Relaxed surfaces of YSb3Te6 (R-3m)

Miller indices refer to the conventional cell with roughly a = 8.6 Å, c = 31.0 Å. A slab's termination, or an adsorbate's site, needn't be the most stable one. Unless it was free, the lattice is the bulk crystal's, which may come from another functional.

A (0001) slab (6 Sb, 12 Te and 2 Y atoms), relaxed in r2SCAN+rVV10:
20
Lattice="8.6016 0 0 -4.3008 7.4492 0 0 0 22.7034" pbc="T T F"
Te 0 0 7.633
Te 4.301 0.002 7.695
Te 2.152 3.724 7.695
Te 6.449 3.724 7.695
Sb 0 2.518 9.296
Sb -2.12 6.19 9.296
Sb 2.12 6.19 9.296
Y 4.301 2.483 9.514
Te 2.15 1.242 11.352
Te 6.451 1.242 11.352
Te 0 4.966 11.352
Te 4.301 4.966 11.352
Y 0 0 13.189
Sb -2.12 3.742 13.408
Sb 2.12 3.742 13.408
Sb 0 7.414 13.408
Te 0 2.481 15.008
Te -2.152 6.209 15.008
Te 2.152 6.209 15.008
Te 4.301 2.483 15.071
